Relaxed structures from a DFT study of Mn substituting for Al at the (101)[010] symmetric tilt grain boundary in θ-CuAl2

They can include metastable forms and reference structures, such as a clean host or a free molecule. Learned potentials proposed many of the starting structures, and made any amorphous part.

A periodic cell (Al111Cu56Mn, net moment 3.6 μB), relaxed in r2SCAN with the first 28 atoms held:
168
Lattice="9.0021 -3.8423 0 6.0014 7.6847 0 0 0 26.5595" pbc="T T T"
Cu 6.043 -1.487 0
Al 4.078 0.1 0
Al 10.079 0.101 0
Al 1.006 0.968 0
Al 7.007 0.969 0
Cu 3.042 2.355 0
Cu 9.043 2.356 0
Al 7.079 3.943 0
Al 13.08 3.943 0
Al 4.006 4.811 0
Al 10.007 4.811 0
Cu 6.042 6.198 0
Al 8.067 -1.391 1.569
Al 5.066 2.451 1.569
Al 11.068 2.452 1.569
Al 8.067 6.294 1.569
Cu 8.968 -3.787 1.955
Cu 5.968 0.055 1.955
Cu 11.969 0.055 1.955
Cu 8.968 3.897 1.955
Cu 8.968 -3.787 24.604
Cu 5.968 0.055 24.604
Cu 11.969 0.055 24.604
Cu 8.968 3.897 24.604
Al 8.067 -1.391 24.991
Al 5.066 2.451 24.991
Al 11.068 2.452 24.991
Al 8.067 6.294 24.991
Al 2.099 1.59 2.369
Al 8.106 1.585 2.368
Al 5.101 5.433 2.366
Al 11.106 5.431 2.367
Al 3.971 0.084 3.503
Al 9.973 0.082 3.517
Al 6.97 3.927 3.501
Al 12.973 3.927 3.512
Cu 9.007 -2.254 3.823
Cu 6.007 1.591 3.811
Cu 12.008 1.593 3.815
Cu 9.008 5.433 3.81
Al 6.967 -0.755 4.179
Al 3.962 3.087 4.176
Al 9.966 3.087 4.178
Al 6.968 6.929 4.176
Al 2.056 1.591 5.376
Al 8.057 1.588 5.362
Al 5.054 5.435 5.367
Al 11.06 5.431 5.37
Cu 3.015 -0.758 5.697
Cu 9.015 -0.763 5.719
Cu 6.012 3.088 5.696
Cu 12.016 3.087 5.71
Al 5.06 0.743 6.032
Al 11.06 0.746 6.046
Al 8.065 4.586 6.038
Al 8.07 -3.101 6.058
Al 6.959 -0.742 7.234
Al 3.973 3.089 7.229
Al 9.972 3.093 7.241
Al 6.985 6.925 7.243
Cu 3.022 0.745 7.575
Cu 9.018 0.754 7.573
Cu 6.021 4.592 7.568
Cu 12.033 4.589 7.591
Al 3.966 -1.601 7.908
Al 9.984 -1.6 7.948
Al 6.977 2.244 7.903
Al 12.973 2.237 7.92
Al 8.08 -3.086 9.14
Al 11.05 0.735 9.129
Al 5.065 0.752 9.091
Al 8.055 4.593 9.108
Cu 3.048 2.26 9.447
Cu 6.004 -1.599 9.462
Cu 9.01 2.252 9.458
Cu 6.017 6.078 9.459
Al 8.025 -0.073 9.767
Al 2.011 -0.044 9.787
Al 11.048 3.749 9.775
Al 5.056 3.756 9.758
Al 3.886 -1.604 10.894
Mn 9.875 -1.577 10.902
Al 6.905 2.241 10.905
Al 12.916 2.233 10.922
Cu 6.009 -0.064 11.313
Cu 3.075 3.787 11.329
Cu 9.052 3.757 11.328
Cu 6.009 7.57 11.345
Al 6.951 -2.461 11.707
Al 9.925 1.333 11.707
Al 3.88 1.372 11.698
Al 6.912 5.187 11.714
Al 10.944 -0.979 13.241
Al 1.892 -0.114 13.225
Al 7.936 -0.131 13.231
Cu 8.924 -2.4 13.311
Al 4.984 -0.99 13.267
Cu 5.947 1.456 13.267
Cu 11.945 1.466 13.295
Al 7.992 2.843 13.275
Al 13.973 2.847 13.3
Al 4.909 3.714 13.301
Al 10.914 3.719 13.291
Cu 8.946 5.309 13.271
Al 3.899 1.346 14.831
Al 6.914 5.199 14.845
Al 6.917 -2.478 14.855
Al 9.912 1.356 14.853
Cu 6.021 -0.074 15.231
Cu 3.011 3.746 15.224
Cu 9.019 3.765 15.235
Cu 6.026 7.601 15.25
Al 3.898 -1.613 15.636
Al 9.895 -1.614 15.641
Al 6.891 2.235 15.639
Al 12.887 2.22 15.656
Al 2.03 -0.111 16.79
Al 8.028 -0.102 16.785
Al 5.023 3.735 16.781
Al 11.027 3.741 16.781
Cu 5.997 -1.607 17.089
Cu 2.992 2.227 17.09
Cu 8.994 2.231 17.093
Cu 5.992 6.07 17.097
Al 8.036 -3.107 17.46
Al 5.033 0.738 17.452
Al 11.035 0.731 17.452
Al 8.036 4.577 17.457
Al 3.952 -1.608 18.648
Al 12.949 2.231 18.65
Al 9.954 -1.608 18.65
Al 6.953 2.232 18.651
Cu 2.994 0.736 18.98
Cu 8.997 0.738 18.981
Cu 5.995 4.577 18.979
Cu 11.995 4.582 18.977
Al 6.949 -0.76 19.321
Al 3.949 3.077 19.319
Al 9.949 3.081 19.321
Al 6.947 6.921 19.327
Al 8.036 -3.103 20.516
Al 5.038 0.736 20.515
Al 11.041 0.735 20.517
Al 8.038 4.578 20.518
Cu 2.991 -0.763 20.861
Cu 8.993 -0.762 20.86
Cu 5.992 3.079 20.86
Cu 11.994 3.08 20.857
Al 2.036 1.585 21.189
Al 8.038 1.585 21.189
Al 5.036 5.425 21.188
Al 11.038 5.427 21.188
Al 6.952 -0.762 22.384
Al 3.952 3.081 22.383
Al 9.954 3.081 22.383
Al 6.953 6.923 22.384
Cu 8.995 -2.257 22.746
Cu 5.994 1.584 22.745
Cu 11.995 1.585 22.745
Cu 8.995 5.428 22.747
Al 3.961 0.077 23.056
Al 9.962 0.077 23.056
Al 6.961 3.919 23.055
Al 12.962 3.919 23.054
Al 2.096 1.586 24.193
Al 8.097 1.586 24.192
Al 5.096 5.428 24.191
Al 11.1 5.428 24.193

A periodic cell (Al111Cu56Mn, net moment 3.8 μB), relaxed in r2SCAN with the first 28 atoms held:
168
Lattice="9.0021 -3.8423 0 6.0014 7.6847 0 0 0 26.5595" pbc="T T T"
Cu 6.043 -1.487 0
Al 4.078 0.1 0
Al 10.079 0.101 0
Al 1.006 0.968 0
Al 7.007 0.969 0
Cu 3.042 2.355 0
Cu 9.043 2.356 0
Al 7.079 3.943 0
Al 13.08 3.943 0
Al 4.006 4.811 0
Al 10.007 4.811 0
Cu 6.042 6.198 0
Al 8.067 -1.391 1.569
Al 5.066 2.451 1.569
Al 11.068 2.452 1.569
Al 8.067 6.294 1.569
Cu 8.968 -3.787 1.955
Cu 5.968 0.055 1.955
Cu 11.969 0.055 1.955
Cu 8.968 3.897 1.955
Cu 8.968 -3.787 24.604
Cu 5.968 0.055 24.604
Cu 11.969 0.055 24.604
Cu 8.968 3.897 24.604
Al 8.067 -1.391 24.991
Al 5.066 2.451 24.991
Al 11.068 2.452 24.991
Al 8.067 6.294 24.991
Al 2.098 1.59 2.367
Al 8.101 1.589 2.369
Al 5.1 5.431 2.37
Al 11.102 5.432 2.369
Al 3.967 0.085 3.504
Al 9.97 0.083 3.507
Al 6.968 3.926 3.508
Al 12.969 3.924 3.511
Cu 9.002 -2.251 3.814
Cu 6.001 1.592 3.814
Cu 12.002 1.592 3.816
Cu 9.002 5.435 3.814
Al 6.957 -0.755 4.175
Al 3.959 3.09 4.177
Al 9.961 3.089 4.178
Al 6.958 6.93 4.178
Al 2.05 1.594 5.365
Al 8.046 1.593 5.364
Al 5.044 5.437 5.374
Al 11.051 5.432 5.372
Cu 3.006 -0.752 5.7
Cu 9.002 -0.755 5.701
Cu 6.003 3.09 5.706
Cu 12.004 3.086 5.71
Al 8.05 -3.097 6.045
Al 5.058 0.745 6.044
Al 11.055 0.742 6.045
Al 8.047 4.593 6.042
Al 6.963 -0.751 7.245
Al 3.96 3.093 7.244
Al 9.956 3.099 7.234
Al 6.961 6.936 7.241
Cu 3.014 0.747 7.576
Cu 9.017 0.755 7.569
Cu 5.997 4.602 7.582
Cu 12.013 4.587 7.592
Al 3.974 -1.595 7.91
Al 9.984 -1.591 7.905
Al 12.937 2.227 7.93
Al 6.965 2.253 7.909
Al 8.062 -3.085 9.109
Al 5.068 0.739 9.113
Al 8.044 4.612 9.094
Al 11.015 0.744 9.187
Cu 8.995 2.271 9.44
Cu 6.022 -1.604 9.482
Cu 3.035 2.229 9.465
Cu 5.987 6.095 9.473
Al 2.036 -0.09 9.77
Al 8.065 -0.082 9.763
Al 5.063 3.743 9.784
Al 11.029 3.741 9.794
Al 3.906 -1.594 10.915
Al 9.936 -1.588 10.907
Al 6.947 2.227 10.928
Al 12.881 2.217 10.943
Cu 6.056 -0.073 11.338
Cu 3.086 3.736 11.34
Cu 9.016 3.797 11.306
Cu 6.042 7.628 11.332
Al 6.92 -2.486 11.736
Al 3.94 1.367 11.734
Al 6.944 5.225 11.713
Mn 9.769 1.213 11.76
Al 10.908 3.678 13.177
Cu 8.954 -2.393 13.292
Al 4.987 -0.977 13.285
Al 10.946 -0.921 13.283
Al 1.928 -0.112 13.317
Cu 11.982 1.449 13.289
Cu 5.968 1.463 13.296
Al 14.023 2.829 13.287
Al 8.025 2.857 13.275
Al 4.941 3.713 13.31
Cu 8.965 5.31 13.289
Al 7.907 -0.15 13.432
Al 9.95 1.374 14.811
Al 6.91 -2.515 14.852
Al 3.92 1.354 14.852
Al 6.942 5.202 14.86
Cu 9.048 3.774 15.244
Cu 6.03 -0.085 15.254
Cu 3.046 3.753 15.251
Cu 6.034 7.596 15.253
Al 9.928 -1.633 15.645
Al 6.916 2.233 15.634
Al 12.912 2.223 15.648
Al 3.913 -1.612 15.655
Al 2.045 -0.109 16.788
Al 8.053 -0.116 16.771
Al 5.053 3.731 16.786
Al 11.047 3.736 16.793
Cu 6.014 -1.617 17.104
Cu 3.016 2.225 17.103
Cu 9.016 2.222 17.075
Cu 6.009 6.069 17.106
Al 8.051 -3.109 17.461
Al 5.054 0.731 17.465
Al 11.052 0.73 17.452
Al 8.052 4.574 17.462
Al 6.971 2.233 18.649
Al 3.965 -1.615 18.655
Al 9.969 -1.611 18.651
Al 12.964 2.231 18.654
Cu 3.008 0.734 18.985
Cu 9.009 0.735 18.97
Cu 6.006 4.576 18.984
Cu 12.01 4.577 18.987
Al 6.962 -0.761 19.322
Al 3.961 3.076 19.329
Al 9.962 3.077 19.317
Al 6.961 6.921 19.326
Al 8.048 -3.107 20.521
Al 5.049 0.735 20.519
Al 11.046 0.737 20.517
Al 8.052 4.573 20.517
Cu 3.001 -0.766 20.86
Cu 9.003 -0.763 20.856
Cu 6.003 3.077 20.862
Cu 12.003 3.076 20.861
Al 2.044 1.582 21.192
Al 8.047 1.581 21.186
Al 5.047 5.425 21.194
Al 11.047 5.423 21.194
Al 6.961 -0.759 22.383
Al 3.961 3.081 22.386
Al 9.959 3.079 22.384
Al 6.959 6.923 22.385
Cu 9 -2.256 22.746
Cu 6.001 1.585 22.748
Cu 12.002 1.584 22.746
Cu 9.001 5.427 22.747
Al 3.965 0.078 23.055
Al 9.966 0.079 23.054
Al 6.965 3.92 23.058
Al 12.966 3.92 23.058
Al 2.1 1.584 24.194
Al 8.102 1.584 24.194
Al 5.1 5.428 24.195
Al 11.102 5.427 24.195

A periodic cell (Al111Cu56Mn, net moment 3.8 μB), relaxed in r2SCAN with the first 28 atoms held:
168
Lattice="9.0021 -3.8423 0 6.0014 7.6847 0 0 0 26.5595" pbc="T T T"
Cu 6.043 -1.487 0
Al 4.078 0.1 0
Al 10.079 0.101 0
Al 1.006 0.968 0
Al 7.007 0.969 0
Cu 3.042 2.355 0
Cu 9.043 2.356 0
Al 7.079 3.943 0
Al 13.08 3.943 0
Al 4.006 4.811 0
Al 10.007 4.811 0
Cu 6.042 6.198 0
Al 8.067 -1.391 1.569
Al 5.066 2.451 1.569
Al 11.068 2.452 1.569
Al 8.067 6.294 1.569
Cu 8.968 -3.787 1.955
Cu 5.968 0.055 1.955
Cu 11.969 0.055 1.955
Cu 8.968 3.897 1.955
Cu 8.968 -3.787 24.604
Cu 5.968 0.055 24.604
Cu 11.969 0.055 24.604
Cu 8.968 3.897 24.604
Al 8.067 -1.391 24.991
Al 5.066 2.451 24.991
Al 11.068 2.452 24.991
Al 8.067 6.294 24.991
Al 2.1 1.588 2.369
Al 8.102 1.588 2.366
Al 5.1 5.431 2.367
Al 11.103 5.431 2.367
Al 3.967 0.081 3.505
Al 9.969 0.082 3.51
Al 6.968 3.923 3.505
Al 12.97 3.925 3.51
Cu 9.003 -2.252 3.814
Cu 6.003 1.589 3.812
Cu 12.003 1.59 3.813
Cu 9.002 5.431 3.811
Al 6.96 -0.757 4.176
Al 3.957 3.083 4.176
Al 9.959 3.085 4.176
Al 6.958 6.927 4.176
Al 2.046 1.588 5.366
Al 8.052 1.589 5.369
Al 5.05 5.432 5.363
Al 11.05 5.433 5.365
Cu 3.004 -0.761 5.699
Cu 9.005 -0.757 5.705
Cu 6.007 3.082 5.698
Cu 12.003 3.087 5.702
Al 8.05 -3.097 6.042
Al 5.056 0.738 6.039
Al 11.052 0.746 6.046
Al 8.057 4.581 6.04
Al 6.963 -0.753 7.243
Al 3.964 3.085 7.226
Al 9.962 3.086 7.245
Al 6.962 6.932 7.227
Cu 3.011 0.748 7.57
Cu 9.011 0.747 7.583
Cu 6.014 4.584 7.572
Cu 12.011 4.592 7.579
Al 3.961 -1.602 7.91
Al 9.967 -1.6 7.922
Al 6.965 2.234 7.916
Al 12.977 2.248 7.898
Al 8.055 -3.089 9.116
Al 5.048 0.744 9.11
Al 11.071 0.754 9.098
Al 8.057 4.574 9.107
Cu 6.001 -1.599 9.466
Cu 3.011 2.242 9.459
Cu 9.02 2.222 9.485
Cu 6.019 6.082 9.451
Al 2.035 -0.093 9.754
Al 8.051 -0.114 9.777
Al 5.055 3.746 9.755
Al 11.04 3.753 9.775
Al 3.895 -1.6 10.918
Al 6.91 2.231 10.92
Al 12.92 2.244 10.898
Al 9.931 -1.614 10.962
Cu 6.037 -0.074 11.33
Cu 3.084 3.797 11.295
Cu 9.041 3.763 11.333
Cu 6.03 7.596 11.316
Al 6.9 -2.497 11.709
Al 9.955 1.313 11.74
Al 3.914 1.389 11.721
Al 6.926 5.2 11.711
Cu 8.894 -2.438 13.283
Al 4.989 -0.983 13.283
Mn 11.02 -1.039 13.284
Al 7.953 -0.159 13.293
Al 1.913 -0.086 13.292
Cu 5.975 1.454 13.284
Cu 11.974 1.474 13.284
Al 8.018 2.83 13.283
Al 14.015 2.819 13.282
Al 4.888 3.703 13.29
Al 10.911 3.714 13.293
Cu 8.946 5.319 13.286
Al 9.954 1.31 14.83
Al 3.91 1.384 14.846
Al 6.901 -2.502 14.862
Al 6.924 5.194 14.859
Cu 6.035 -0.073 15.241
Cu 9.038 3.763 15.238
Cu 3.082 3.799 15.273
Cu 6.027 7.596 15.253
Al 3.894 -1.597 15.648
Al 9.93 -1.611 15.599
Al 6.91 2.234 15.645
Al 12.917 2.249 15.664
Al 2.036 -0.092 16.806
Al 8.054 -0.115 16.786
Al 5.056 3.747 16.806
Al 11.04 3.755 16.789
Cu 6.001 -1.598 17.101
Cu 3.011 2.244 17.105
Cu 9.02 2.223 17.082
Cu 6.018 6.084 17.115
Al 8.052 -3.089 17.453
Al 5.044 0.746 17.456
Al 11.067 0.753 17.467
Al 8.052 4.575 17.461
Al 9.969 -1.597 18.643
Al 3.962 -1.601 18.656
Al 6.967 2.237 18.651
Al 12.977 2.251 18.668
Cu 3.008 0.748 18.99
Cu 9.01 0.748 18.982
Cu 6.011 4.585 18.991
Cu 12.009 4.592 18.986
Al 6.967 -0.754 19.322
Al 3.964 3.086 19.337
Al 9.963 3.087 19.322
Al 6.962 6.934 19.337
Al 8.047 -3.097 20.521
Al 5.051 0.74 20.521
Al 11.05 0.747 20.518
Al 8.052 4.583 20.522
Cu 3.004 -0.759 20.865
Cu 9.006 -0.756 20.86
Cu 6.005 3.083 20.866
Cu 12.002 3.088 20.863
Al 2.043 1.588 21.193
Al 8.048 1.588 21.193
Al 5.045 5.43 21.199
Al 11.048 5.433 21.198
Al 6.963 -0.756 22.386
Al 3.959 3.085 22.385
Al 9.961 3.086 22.388
Al 6.96 6.928 22.384
Cu 9.002 -2.252 22.748
Cu 6.001 1.588 22.748
Cu 12.001 1.589 22.749
Cu 9.001 5.431 22.751
Al 3.966 0.08 23.06
Al 9.966 0.082 23.058
Al 6.966 3.923 23.059
Al 12.969 3.923 23.056
Al 2.099 1.587 24.195
Al 8.102 1.586 24.195
Al 5.098 5.429 24.195
Al 11.104 5.427 24.195

A periodic cell (Al111Cu56Mn, net moment 3.6 μB), relaxed in r2SCAN with the first 28 atoms held:
168
Lattice="9.0021 -3.8423 0 6.0014 7.6847 0 0 0 26.5595" pbc="T T T"
Cu 6.043 -1.487 0
Al 4.078 0.1 0
Al 10.079 0.101 0
Al 1.006 0.968 0
Al 7.007 0.969 0
Cu 3.042 2.355 0
Cu 9.043 2.356 0
Al 7.079 3.943 0
Al 13.08 3.943 0
Al 4.006 4.811 0
Al 10.007 4.811 0
Cu 6.042 6.198 0
Al 8.067 -1.391 1.569
Al 5.066 2.451 1.569
Al 11.068 2.452 1.569
Al 8.067 6.294 1.569
Cu 8.968 -3.787 1.955
Cu 5.968 0.055 1.955
Cu 11.969 0.055 1.955
Cu 8.968 3.897 1.955
Cu 8.968 -3.787 24.604
Cu 5.968 0.055 24.604
Cu 11.969 0.055 24.604
Cu 8.968 3.897 24.604
Al 8.067 -1.391 24.991
Al 5.066 2.451 24.991
Al 11.068 2.452 24.991
Al 8.067 6.294 24.991
Al 2.104 1.587 2.366
Al 8.1 1.591 2.369
Al 5.105 5.428 2.367
Al 11.1 5.433 2.368
Al 3.971 0.082 3.516
Al 9.972 0.081 3.498
Al 6.97 3.923 3.514
Al 12.971 3.925 3.5
Cu 9.005 -2.252 3.806
Cu 6.002 1.591 3.818
Cu 12.009 1.587 3.812
Cu 9.001 5.436 3.815
Al 6.96 -0.756 4.181
Al 3.962 3.083 4.182
Al 9.967 3.091 4.168
Al 6.96 6.93 4.177
Al 2.049 1.593 5.374
Al 8.061 1.593 5.357
Al 5.055 5.422 5.376
Al 11.049 5.436 5.372
Cu 9.014 -0.758 5.69
Cu 2.996 -0.749 5.708
Cu 6.014 3.075 5.719
Cu 12.018 3.082 5.692
Al 8.049 -3.093 6.028
Al 11.07 0.738 6.032
Al 8.054 4.591 6.046
Al 5.065 0.728 6.051
Al 9.975 3.096 7.22
Al 6.985 -0.752 7.262
Al 3.972 3.085 7.256
Al 6.956 6.939 7.251
Cu 9.051 0.771 7.541
Cu 3.014 0.75 7.595
Cu 6.014 4.581 7.596
Cu 12.014 4.584 7.567
Al 3.955 -1.609 7.909
Al 9.955 -1.58 7.925
Al 7 2.213 7.928
Al 12.96 2.239 7.919
Al 8.044 -3.066 9.114
Al 5.09 0.721 9.121
Al 11.037 0.733 9.124
Al 8.047 4.592 9.123
Cu 9.039 2.266 9.45
Cu 5.969 -1.635 9.472
Cu 3.035 2.231 9.48
Cu 5.997 6.093 9.473
Mn 8.063 -0.133 9.749
Al 2.043 -0.096 9.789
Al 5.074 3.73 9.805
Al 11.039 3.744 9.771
Al 3.896 -1.616 10.933
Al 9.907 -1.601 10.919
Al 6.958 2.165 10.905
Al 12.907 2.226 10.915
Cu 6.007 -0.095 11.343
Cu 3.05 3.763 11.337
Cu 9.036 3.769 11.339
Cu 6.046 7.612 11.338
Al 6.949 -2.443 11.697
Al 3.929 1.363 11.728
Al 9.889 1.351 11.696
Al 6.925 5.219 11.724
Al 7.92 -0.113 13.191
Cu 8.956 -2.372 13.297
Al 4.993 -0.998 13.298
Al 10.996 -0.99 13.287
Al 1.914 -0.117 13.301
Cu 5.945 1.463 13.3
Cu 11.938 1.469 13.272
Al 7.945 2.897 13.287
Al 13.955 2.894 13.282
Al 4.917 3.727 13.308
Al 10.912 3.724 13.289
Cu 8.95 5.312 13.297
Al 9.904 1.357 14.836
Al 6.93 -2.465 14.853
Al 3.922 1.365 14.863
Al 6.915 5.211 14.856
Cu 6.033 -0.072 15.248
Cu 3.025 3.776 15.243
Cu 9.029 3.765 15.245
Cu 6.027 7.609 15.245
Al 3.898 -1.611 15.66
Al 9.902 -1.606 15.655
Al 6.899 2.234 15.661
Al 12.9 2.237 15.653
Al 2.034 -0.097 16.792
Al 8.036 -0.103 16.795
Al 5.032 3.745 16.789
Al 11.037 3.743 16.79
Cu 6.002 -1.607 17.1
Cu 3.001 2.238 17.1
Cu 9.002 2.234 17.098
Cu 6.001 6.08 17.101
Al 8.041 -3.102 17.465
Al 5.039 0.74 17.467
Al 11.042 0.743 17.46
Al 8.04 4.581 17.462
Al 3.955 -1.606 18.657
Al 9.959 -1.604 18.654
Al 6.959 2.238 18.655
Al 12.958 2.238 18.658
Cu 2.998 0.741 18.987
Cu 9.001 0.741 18.985
Cu 6 4.585 18.984
Cu 12 4.584 18.986
Al 6.954 -0.758 19.329
Al 3.954 3.084 19.327
Al 9.954 3.085 19.326
Al 6.953 6.927 19.329
Al 8.04 -3.102 20.522
Al 5.04 0.74 20.52
Al 11.043 0.74 20.519
Al 8.042 4.581 20.52
Cu 2.994 -0.761 20.864
Cu 8.998 -0.76 20.864
Cu 5.996 3.082 20.862
Cu 11.996 3.082 20.865
Al 2.039 1.587 21.193
Al 8.04 1.587 21.192
Al 5.038 5.428 21.192
Al 11.039 5.428 21.194
Al 6.955 -0.759 22.384
Al 3.956 3.082 22.386
Al 9.956 3.083 22.386
Al 6.954 6.925 22.385
Cu 8.996 -2.255 22.748
Cu 5.996 1.586 22.747
Cu 11.997 1.586 22.748
Cu 8.995 5.43 22.749
Al 3.962 0.079 23.058
Al 9.963 0.079 23.059
Al 6.962 3.921 23.057
Al 12.963 3.92 23.06
Al 2.097 1.586 24.195
Al 8.097 1.587 24.194
Al 5.098 5.428 24.194
Al 11.099 5.429 24.194

A periodic cell (Al111Cu56Mn, net moment 3.9 μB), relaxed in r2SCAN with the first 28 atoms held:
168
Lattice="9.0021 -3.8423 0 6.0014 7.6847 0 0 0 26.5595" pbc="T T T"
Cu 6.043 -1.487 0
Al 4.078 0.1 0
Al 10.079 0.101 0
Al 1.006 0.968 0
Al 7.007 0.969 0
Cu 3.042 2.355 0
Cu 9.043 2.356 0
Al 7.079 3.943 0
Al 13.08 3.943 0
Al 4.006 4.811 0
Al 10.007 4.811 0
Cu 6.042 6.198 0
Al 8.067 -1.391 1.569
Al 5.066 2.451 1.569
Al 11.068 2.452 1.569
Al 8.067 6.294 1.569
Cu 8.968 -3.787 1.955
Cu 5.968 0.055 1.955
Cu 11.969 0.055 1.955
Cu 8.968 3.897 1.955
Cu 8.968 -3.787 24.604
Cu 5.968 0.055 24.604
Cu 11.969 0.055 24.604
Cu 8.968 3.897 24.604
Al 8.067 -1.391 24.991
Al 5.066 2.451 24.991
Al 11.068 2.452 24.991
Al 8.067 6.294 24.991
Al 2.099 1.589 2.369
Al 8.102 1.588 2.369
Al 5.099 5.431 2.369
Al 11.102 5.429 2.37
Al 3.966 0.081 3.511
Al 9.968 0.08 3.511
Al 6.967 3.924 3.508
Al 12.97 3.92 3.511
Cu 9.001 -2.254 3.816
Cu 6.001 1.588 3.816
Cu 12.002 1.588 3.815
Cu 9.002 5.432 3.814
Al 6.958 -0.758 4.178
Al 3.956 3.084 4.177
Al 9.958 3.084 4.178
Al 6.957 6.926 4.178
Al 2.047 1.59 5.373
Al 8.048 1.588 5.372
Al 5.047 5.43 5.369
Al 11.049 5.432 5.368
Cu 2.999 -0.758 5.706
Cu 9.003 -0.762 5.708
Cu 6.001 3.083 5.703
Cu 12.001 3.08 5.707
Al 8.051 -3.105 6.045
Al 5.05 0.741 6.05
Al 11.052 0.737 6.045
Al 8.051 4.582 6.042
Al 6.959 -0.755 7.242
Al 3.957 3.087 7.246
Al 9.96 3.086 7.242
Al 6.959 6.928 7.241
Cu 3.006 0.748 7.587
Cu 9.008 0.741 7.585
Cu 6.007 4.582 7.582
Cu 12.011 4.588 7.579
Al 3.966 -1.601 7.911
Al 9.96 -1.604 7.922
Al 6.966 2.238 7.915
Al 12.964 2.236 7.917
Al 8.051 -3.114 9.113
Al 5.048 0.748 9.114
Al 11.051 0.743 9.122
Al 8.066 4.579 9.103
Cu 6.012 -1.604 9.466
Cu 3.001 2.24 9.481
Cu 9.015 2.237 9.467
Cu 6.022 6.066 9.467
Al 2.051 -0.103 9.777
Al 8.042 -0.097 9.788
Al 5.052 3.735 9.781
Al 11.056 3.747 9.778
Al 3.924 -1.6 10.935
Al 9.902 -1.609 10.938
Al 6.927 2.226 10.936
Al 12.922 2.247 10.922
Cu 6.026 -0.064 11.312
Cu 3.06 3.777 11.33
Cu 9.064 3.773 11.319
Cu 6.063 7.589 11.319
Al 7.008 -2.428 11.721
Al 3.931 1.382 11.742
Al 9.949 1.374 11.723
Al 6.978 5.194 11.71
Cu 9.028 -2.443 13.284
Al 5.11 -1.031 13.284
Al 10.935 -0.888 13.282
Al 1.979 -0.149 13.294
Mn 8.017 -0.093 13.287
Cu 5.96 1.48 13.285
Cu 12.008 1.483 13.285
Al 8.074 2.795 13.283
Al 14.079 2.805 13.283
Al 4.932 3.716 13.296
Al 10.98 3.726 13.293
Cu 9.014 5.29 13.285
Al 3.932 1.378 14.829
Al 9.948 1.371 14.843
Al 7.009 -2.431 14.85
Al 6.976 5.189 14.858
Cu 3.055 3.777 15.241
Cu 6.027 -0.064 15.258
Cu 9.062 3.773 15.251
Cu 6.06 7.59 15.25
Al 3.926 -1.598 15.631
Al 9.904 -1.609 15.627
Al 6.928 2.228 15.629
Al 12.923 2.25 15.643
Al 2.053 -0.103 16.785
Al 8.044 -0.1 16.775
Al 5.053 3.736 16.78
Al 11.058 3.748 16.785
Cu 6.013 -1.605 17.101
Cu 3.002 2.239 17.086
Cu 9.017 2.236 17.099
Cu 6.023 6.066 17.099
Al 11.049 0.741 17.446
Al 8.049 -3.114 17.455
Al 5.046 0.746 17.456
Al 8.063 4.578 17.464
Al 9.963 -1.604 18.645
Al 12.968 2.238 18.649
Al 3.969 -1.601 18.655
Al 6.969 2.239 18.652
Cu 3.005 0.746 18.976
Cu 9.008 0.74 18.979
Cu 6.007 4.581 18.981
Cu 12.009 4.586 18.984
Al 6.963 -0.757 19.323
Al 3.96 3.085 19.319
Al 9.962 3.087 19.323
Al 6.962 6.927 19.324
Al 8.047 -3.103 20.517
Al 5.048 0.741 20.513
Al 11.049 0.737 20.518
Al 8.048 4.582 20.521
Cu 3 -0.757 20.859
Cu 9.003 -0.761 20.857
Cu 6.001 3.083 20.861
Cu 12.002 3.08 20.858
Al 2.043 1.588 21.189
Al 8.045 1.586 21.19
Al 5.046 5.429 21.193
Al 11.046 5.429 21.192
Al 6.96 -0.758 22.383
Al 3.96 3.085 22.385
Al 9.961 3.084 22.384
Al 6.96 6.926 22.383
Cu 8.999 -2.254 22.746
Cu 5.999 1.587 22.745
Cu 12.001 1.588 22.747
Cu 9.001 5.431 22.747
Al 3.963 0.081 23.056
Al 9.965 0.08 23.055
Al 6.967 3.922 23.056
Al 12.967 3.921 23.055
Al 2.098 1.586 24.193
Al 8.1 1.586 24.193
Al 5.1 5.427 24.193
Al 11.101 5.428 24.193
